Relaxed structures from a DFT study of the reaction AlHMe2 → AlMe2* + H* (dissociative adsorption) on bare Ir(111)

They can include metastable forms and reference structures, such as a clean host or a free molecule. Learned potentials proposed many of the starting structures, and made any amorphous part.

A slab (AlC2H7Ir64), relaxed in r2SCAN+rVV10 with the first 32 atoms held:
74
Lattice="10.8437 0 0 -5.4218 9.3909 0 0 0 25" pbc="T T F"
Ir 0 1.565 6
Ir 2.711 1.565 6
Ir 5.422 1.565 6
Ir 8.133 1.565 6
Ir -1.355 3.913 6
Ir 1.355 3.913 6
Ir 4.066 3.913 6
Ir 6.777 3.913 6
Ir -2.711 6.261 6
Ir 0 6.261 6
Ir 2.711 6.261 6
Ir 5.422 6.261 6
Ir -4.066 8.608 6
Ir -1.355 8.608 6
Ir 1.355 8.608 6
Ir 4.066 8.608 6
Ir 1.355 0.783 8.213
Ir 4.066 0.783 8.213
Ir 6.777 0.783 8.213
Ir 9.488 0.783 8.213
Ir 0 3.13 8.213
Ir 2.711 3.13 8.213
Ir 5.422 3.13 8.213
Ir 8.133 3.13 8.213
Ir -1.356 5.478 8.213
Ir 1.355 5.478 8.213
Ir 4.066 5.478 8.213
Ir 6.777 5.478 8.213
Ir -2.711 7.826 8.213
Ir 0 7.826 8.213
Ir 2.711 7.826 8.213
Ir 5.422 7.826 8.213
Ir 0.009 0.021 10.411
Ir 2.698 0.02 10.412
Ir 5.413 0.003 10.38
Ir 8.136 0.003 10.38
Ir -1.337 2.342 10.414
Ir 1.354 2.344 10.445
Ir 4.042 2.342 10.414
Ir 6.774 2.347 10.383
Ir -2.707 4.69 10.389
Ir -0.005 4.682 10.378
Ir 2.71 4.684 10.379
Ir 5.411 4.69 10.39
Ir -1.359 7.044 10.388
Ir 1.353 7.041 10.384
Ir 4.066 7.045 10.388
Ir -4.069 7.053 10.39
Ir 8.108 1.565 12.55
Ir -1.34 8.579 12.549
Ir 4.051 8.579 12.55
Ir 5.446 1.564 12.551
Ir -1.37 3.932 12.564
Ir 4.08 3.933 12.564
Ir 6.778 3.913 12.564
Ir 1.356 3.976 12.587
Ir -2.713 6.252 12.566
Ir 0.002 6.26 12.562
Ir 2.708 6.26 12.562
Ir 5.424 6.253 12.566
Ir -4.067 8.574 12.563
Ir 1.355 8.604 12.557
Ir -0.058 1.525 12.768
Ir 2.771 1.526 12.768
Al 1.353 2.587 14.592
H 3.855 0.406 14.914
H 9.73 0.356 14.908
C -0.462 1.232 14.887
C 3.164 1.251 14.894
H -1.016 2.053 15.348
H 3.681 2.091 15.367
H 0.35 0.926 15.57
H 2.358 0.904 15.564
H 1.342 3.217 16.034

A slab (AlC2H7Ir64), relaxed in r2SCAN+rVV10 with the first 32 atoms held:
74
Lattice="10.8437 0 0 -5.4218 9.3909 0 0 0 25" pbc="T T F"
Ir 0 1.565 6
Ir 2.711 1.565 6
Ir 5.422 1.565 6
Ir 8.133 1.565 6
Ir -1.355 3.913 6
Ir 1.355 3.913 6
Ir 4.066 3.913 6
Ir 6.777 3.913 6
Ir -2.711 6.261 6
Ir 0 6.261 6
Ir 2.711 6.261 6
Ir 5.422 6.261 6
Ir -4.066 8.608 6
Ir -1.355 8.608 6
Ir 1.355 8.608 6
Ir 4.066 8.608 6
Ir 1.355 0.783 8.213
Ir 4.066 0.783 8.213
Ir 6.777 0.783 8.213
Ir 9.488 0.783 8.213
Ir 0 3.13 8.213
Ir 2.711 3.13 8.213
Ir 5.422 3.13 8.213
Ir 8.133 3.13 8.213
Ir -1.356 5.478 8.213
Ir 1.355 5.478 8.213
Ir 4.066 5.478 8.213
Ir 6.777 5.478 8.213
Ir -2.711 7.826 8.213
Ir 0 7.826 8.213
Ir 2.711 7.826 8.213
Ir 5.422 7.826 8.213
Ir 0.008 0.022 10.412
Ir 2.697 0.018 10.409
Ir 5.413 0.003 10.381
Ir 8.137 0.003 10.38
Ir -1.337 2.341 10.416
Ir 1.353 2.344 10.443
Ir 4.041 2.341 10.416
Ir 6.774 2.346 10.385
Ir -2.707 4.688 10.391
Ir -0.007 4.683 10.377
Ir 2.71 4.684 10.378
Ir 5.411 4.688 10.39
Ir -1.36 7.044 10.388
Ir 1.353 7.041 10.384
Ir 4.066 7.044 10.388
Ir -4.07 7.051 10.389
Ir -1.339 8.58 12.549
Ir 5.442 1.562 12.554
Ir 8.108 1.562 12.55
Ir -1.369 3.932 12.566
Ir 4.08 3.931 12.566
Ir 6.776 3.912 12.564
Ir 1.355 3.981 12.579
Ir -2.713 6.251 12.566
Ir 0.002 6.261 12.561
Ir 2.709 6.263 12.561
Ir 5.423 6.252 12.566
Ir -4.067 8.57 12.557
Ir 1.355 8.605 12.558
Ir 4.05 8.583 12.55
Ir -0.053 1.53 12.775
Ir 2.765 1.523 12.764
Al 1.369 2.615 14.588
H 3.655 0.256 14.919
C -0.435 1.189 14.891
C 3.073 1.179 14.895
H 10.53 0.121 15.077
H 9.37 1.474 15.061
H 3.669 1.95 15.389
H 2.219 0.914 15.549
H 0.078 1.678 15.75
H 1.459 3.333 15.991

A slab (AlC2H7Ir64), relaxed in r2SCAN+rVV10 with the first 32 atoms held:
74
Lattice="10.8437 0 0 -5.4218 9.3909 0 0 0 25" pbc="T T F"
Ir 0 1.565 6
Ir 2.711 1.565 6
Ir 5.422 1.565 6
Ir 8.133 1.565 6
Ir -1.356 3.913 6
Ir 1.356 3.913 6
Ir 4.066 3.913 6
Ir 6.777 3.913 6
Ir -2.711 6.261 6
Ir 0 6.261 6
Ir 2.711 6.261 6
Ir 5.422 6.261 6
Ir -4.066 8.608 6
Ir -1.356 8.608 6
Ir 1.356 8.608 6
Ir 4.066 8.608 6
Ir 1.356 0.783 8.214
Ir 4.066 0.783 8.214
Ir 6.777 0.783 8.214
Ir 9.488 0.783 8.214
Ir 0 3.13 8.214
Ir 2.711 3.13 8.214
Ir 5.422 3.13 8.214
Ir 8.133 3.13 8.214
Ir -1.356 5.478 8.214
Ir 1.356 5.478 8.214
Ir 4.066 5.478 8.214
Ir 6.777 5.478 8.214
Ir -2.711 7.826 8.214
Ir 0 7.826 8.214
Ir 2.711 7.826 8.214
Ir 5.422 7.826 8.214
Ir 0.006 0.023 10.414
Ir 2.7 0.013 10.401
Ir 5.414 0.003 10.386
Ir 8.136 0.003 10.383
Ir -1.337 2.342 10.415
Ir 1.351 2.348 10.438
Ir 4.046 2.344 10.408
Ir 6.773 2.344 10.391
Ir -2.708 4.689 10.392
Ir -0.008 4.686 10.375
Ir 2.708 4.684 10.386
Ir 5.409 4.689 10.393
Ir -1.358 7.046 10.393
Ir 1.354 7.042 10.386
Ir 4.064 7.045 10.39
Ir -4.07 7.053 10.392
Ir 5.447 1.562 12.562
Ir 8.117 1.562 12.555
Ir -1.368 3.93 12.566
Ir 4.082 3.93 12.569
Ir 6.778 3.913 12.566
Ir 1.348 3.978 12.592
Ir -2.713 6.251 12.567
Ir 0.001 6.261 12.563
Ir 2.71 6.262 12.565
Ir 5.424 6.252 12.566
Ir -4.065 8.569 12.562
Ir -1.34 8.581 12.562
Ir 1.358 8.604 12.561
Ir 4.053 8.585 12.554
Ir 2.767 1.519 12.703
Ir -0.042 1.535 12.769
H 3.007 1.284 14.284
Al 1.505 2.585 14.582
C -0.32 1.255 14.901
H 9.717 0.523 14.961
H 0.501 0.774 15.458
H -0.68 2.131 15.454
C 1.907 3.095 16.41
H 2.826 3.685 16.427
H 1.11 3.712 16.832
H 2.045 2.231 17.065

A slab (AlC2H7Ir64), relaxed in r2SCAN+rVV10 with the first 32 atoms held:
74
Lattice="10.8437 0 0 -5.4218 9.3909 0 0 0 25" pbc="T T F"
Ir 0 1.565 6
Ir 2.711 1.565 6
Ir 5.422 1.565 6
Ir 8.133 1.565 6
Ir -1.355 3.913 6
Ir 1.355 3.913 6
Ir 4.066 3.913 6
Ir 6.777 3.913 6
Ir -2.711 6.261 6
Ir 0 6.261 6
Ir 2.711 6.261 6
Ir 5.422 6.261 6
Ir -4.066 8.608 6
Ir -1.355 8.608 6
Ir 1.355 8.608 6
Ir 4.066 8.608 6
Ir 1.355 0.783 8.213
Ir 4.066 0.783 8.213
Ir 6.777 0.783 8.213
Ir 9.488 0.783 8.213
Ir 0 3.13 8.213
Ir 2.711 3.13 8.213
Ir 5.422 3.13 8.213
Ir 8.133 3.13 8.213
Ir -1.356 5.478 8.213
Ir 1.355 5.478 8.213
Ir 4.066 5.478 8.213
Ir 6.777 5.478 8.213
Ir -2.711 7.826 8.213
Ir 0 7.826 8.213
Ir 2.711 7.826 8.213
Ir 5.422 7.826 8.213
Ir 0.009 0.002 10.375
Ir 2.704 0.024 10.414
Ir 5.415 0.006 10.383
Ir 8.133 0.003 10.385
Ir 1.356 2.347 10.437
Ir 4.042 2.347 10.413
Ir 6.775 2.349 10.39
Ir -1.346 2.356 10.384
Ir -2.702 4.694 10.391
Ir 0.011 4.685 10.408
Ir 2.702 4.681 10.4
Ir 5.412 4.692 10.391
Ir -1.353 7.046 10.391
Ir 1.354 7.039 10.386
Ir 4.062 7.042 10.394
Ir -4.066 7.055 10.391
Ir -0.052 1.527 12.592
Ir 5.449 1.565 12.553
Ir 8.132 1.564 12.564
Ir -1.376 3.919 12.567
Ir 4.098 3.936 12.561
Ir 6.784 3.919 12.566
Ir -2.712 6.26 12.566
Ir -0.01 6.284 12.561
Ir 2.726 6.287 12.562
Ir 5.431 6.263 12.567
Ir -4.076 8.589 12.565
Ir -1.345 8.597 12.555
Ir 1.358 8.613 12.56
Ir 4.065 8.61 12.563
Ir 1.367 3.982 12.706
Ir 2.76 1.542 12.769
H 1.448 4.312 14.284
Al 1.079 2.356 14.582
C 3.137 1.448 14.902
H 4.178 1.127 14.962
H 2.566 0.69 15.453
H 3.134 2.397 15.463
C 0.425 2.447 16.407
H -0.563 2.913 16.413
H 0.324 1.449 16.843
H 1.08 3.032 17.058

A slab (AlC2H7Ir64), relaxed in r2SCAN+rVV10 with the first 32 atoms held:
74
Lattice="10.8437 0 0 -5.4218 9.3909 0 0 0 25" pbc="T T F"
Ir 0 1.565 6
Ir 2.711 1.565 6
Ir 5.422 1.565 6
Ir 8.133 1.565 6
Ir -1.355 3.913 6
Ir 1.355 3.913 6
Ir 4.066 3.913 6
Ir 6.777 3.913 6
Ir -2.711 6.261 6
Ir 0 6.261 6
Ir 2.711 6.261 6
Ir 5.422 6.261 6
Ir -4.066 8.608 6
Ir -1.355 8.608 6
Ir 1.355 8.608 6
Ir 4.066 8.608 6
Ir 1.355 0.783 8.213
Ir 4.066 0.783 8.213
Ir 6.777 0.783 8.213
Ir 9.488 0.783 8.213
Ir 0 3.13 8.213
Ir 2.711 3.13 8.213
Ir 5.422 3.13 8.213
Ir 8.133 3.13 8.213
Ir -1.356 5.478 8.213
Ir 1.355 5.478 8.213
Ir 4.066 5.478 8.213
Ir 6.777 5.478 8.213
Ir -2.711 7.826 8.213
Ir 0 7.826 8.213
Ir 2.711 7.826 8.213
Ir 5.422 7.826 8.213
Ir 0.009 0.002 10.375
Ir 2.704 0.023 10.414
Ir 5.415 0.006 10.383
Ir 8.133 0.003 10.385
Ir 1.356 2.347 10.437
Ir 4.042 2.347 10.414
Ir 6.775 2.349 10.389
Ir -1.346 2.356 10.385
Ir -2.702 4.694 10.391
Ir 0.011 4.684 10.408
Ir 2.703 4.681 10.4
Ir 5.413 4.692 10.391
Ir -1.353 7.045 10.39
Ir 1.354 7.039 10.386
Ir 4.062 7.042 10.394
Ir -4.066 7.055 10.392
Ir -0.052 1.526 12.592
Ir 5.448 1.566 12.554
Ir 8.132 1.565 12.563
Ir -1.376 3.919 12.567
Ir 4.098 3.936 12.561
Ir 6.784 3.919 12.565
Ir -2.711 6.26 12.566
Ir -0.011 6.284 12.561
Ir 2.726 6.287 12.562
Ir 5.431 6.263 12.567
Ir -4.076 8.589 12.565
Ir -1.345 8.597 12.554
Ir 1.358 8.613 12.56
Ir 4.064 8.61 12.562
Ir 1.368 3.983 12.706
Ir 2.759 1.542 12.767
H 1.456 4.316 14.283
Al 1.074 2.36 14.583
C 3.128 1.441 14.903
H 4.155 1.077 14.963
H 2.531 0.707 15.459
H 3.159 2.394 15.455
C 0.431 2.472 16.41
H -0.539 2.974 16.419
H 0.296 1.479 16.846
H 1.109 3.033 17.058

A slab (AlC2H7Ir64), relaxed in r2SCAN+rVV10 with the first 32 atoms held:
74
Lattice="10.8437 0 0 -5.4218 9.3909 0 0 0 25" pbc="T T F"
Ir 0 1.565 6
Ir 2.711 1.565 6
Ir 5.422 1.565 6
Ir 8.133 1.565 6
Ir -1.355 3.913 6
Ir 1.355 3.913 6
Ir 4.066 3.913 6
Ir 6.777 3.913 6
Ir -2.711 6.261 6
Ir 0 6.261 6
Ir 2.711 6.261 6
Ir 5.422 6.261 6
Ir -4.066 8.608 6
Ir -1.355 8.608 6
Ir 1.355 8.608 6
Ir 4.066 8.608 6
Ir 1.355 0.783 8.213
Ir 4.066 0.783 8.213
Ir 6.777 0.783 8.213
Ir 9.488 0.783 8.213
Ir 0 3.13 8.213
Ir 2.711 3.13 8.213
Ir 5.422 3.13 8.213
Ir 8.133 3.13 8.213
Ir -1.356 5.478 8.213
Ir 1.355 5.478 8.213
Ir 4.066 5.478 8.213
Ir 6.777 5.478 8.213
Ir -2.711 7.826 8.213
Ir 0 7.826 8.213
Ir 2.711 7.826 8.213
Ir 5.422 7.826 8.213
Ir 0.007 0.009 10.387
Ir 2.704 0.013 10.395
Ir 5.414 0.006 10.39
Ir 8.131 0.003 10.386
Ir 6.768 2.347 10.395
Ir -1.351 2.359 10.378
Ir 1.358 2.351 10.435
Ir 4.057 2.355 10.386
Ir -2.705 4.695 10.392
Ir 0.013 4.682 10.413
Ir 2.694 4.68 10.414
Ir 5.411 4.695 10.393
Ir 1.353 7.04 10.383
Ir 4.062 7.045 10.388
Ir -4.069 7.057 10.392
Ir -1.357 7.053 10.392
Ir -0.058 1.545 12.602
Ir 2.741 1.56 12.638
Ir 5.458 1.581 12.588
Ir 8.129 1.563 12.563
Ir -1.379 3.915 12.564
Ir 4.091 3.934 12.565
Ir 6.78 3.921 12.566
Ir -2.715 6.26 12.565
Ir -0.008 6.279 12.553
Ir 2.72 6.28 12.555
Ir 5.426 6.263 12.565
Ir -4.082 8.585 12.569
Ir -1.35 8.572 12.588
Ir 1.371 8.602 12.562
Ir 4.064 8.61 12.565
Ir 1.355 3.956 12.783
H 4.019 0.814 13.66
Al 1.31 2.063 14.574
C 1.358 4.355 14.909
H 1.403 5.443 14.98
H 0.443 4.076 15.449
H 2.242 4.007 15.463
H 1.228 0.355 16.425
C 1.288 1.446 16.414
H 2.196 1.74 16.948
H 0.431 1.838 16.965

A slab (AlC2H7Ir64), relaxed in r2SCAN+rVV10 with the first 32 atoms held:
74
Lattice="10.8437 0 0 -5.4218 9.3909 0 0 0 25" pbc="T T F"
Ir 0 1.565 6
Ir 2.711 1.565 6
Ir 5.422 1.565 6
Ir 8.133 1.565 6
Ir -1.356 3.913 6
Ir 1.356 3.913 6
Ir 4.066 3.913 6
Ir 6.777 3.913 6
Ir -2.711 6.261 6
Ir 0 6.261 6
Ir 2.711 6.261 6
Ir 5.422 6.261 6
Ir -4.066 8.608 6
Ir -1.356 8.608 6
Ir 1.356 8.608 6
Ir 4.066 8.608 6
Ir 1.356 0.783 8.214
Ir 4.066 0.783 8.214
Ir 6.777 0.783 8.214
Ir 9.488 0.783 8.214
Ir 0 3.13 8.214
Ir 2.711 3.13 8.214
Ir 5.422 3.13 8.214
Ir 8.133 3.13 8.214
Ir -1.356 5.478 8.214
Ir 1.356 5.478 8.214
Ir 4.066 5.478 8.214
Ir 6.777 5.478 8.214
Ir -2.711 7.826 8.214
Ir 0 7.826 8.214
Ir 2.711 7.826 8.214
Ir 5.422 7.826 8.214
Ir 2.71 0.002 10.395
Ir 10.837 0.006 10.393
Ir 6.772 2.348 10.386
Ir -1.354 2.356 10.388
Ir 1.353 2.357 10.394
Ir 4.055 2.358 10.393
Ir -2.704 4.697 10.388
Ir 0.008 4.704 10.435
Ir 2.691 4.701 10.416
Ir 5.407 4.695 10.392
Ir -1.344 7.035 10.406
Ir 1.343 7.026 10.421
Ir 4.068 7.047 10.365
Ir 6.774 7.042 10.389
Ir 0 9.381 10.392
Ir 2.702 9.385 10.389
Ir -0.016 1.541 12.561
Ir 2.715 1.546 12.564
Ir 5.42 1.566 12.566
Ir 8.125 1.562 12.564
Ir -1.397 3.894 12.562
Ir 4.088 3.903 12.577
Ir 6.769 3.911 12.562
Ir -2.739 6.255 12.553
Ir 2.744 6.295 12.589
Ir 5.416 6.264 12.561
Ir -4.072 8.602 12.567
Ir -1.365 8.623 12.557
Ir 1.355 8.634 12.571
Ir 4.066 8.605 12.563
Ir 1.343 3.856 12.71
Ir -0.037 6.283 12.761
H 1.245 3.518 14.287
Al 1.654 5.466 14.601
C -0.398 6.381 14.897
H -1.426 6.741 14.966
H -0.424 5.425 15.448
H 0.198 7.116 15.454
C 2.308 5.369 16.424
H 3.208 4.75 16.452
H 2.577 6.357 16.803
H 1.572 4.934 17.104
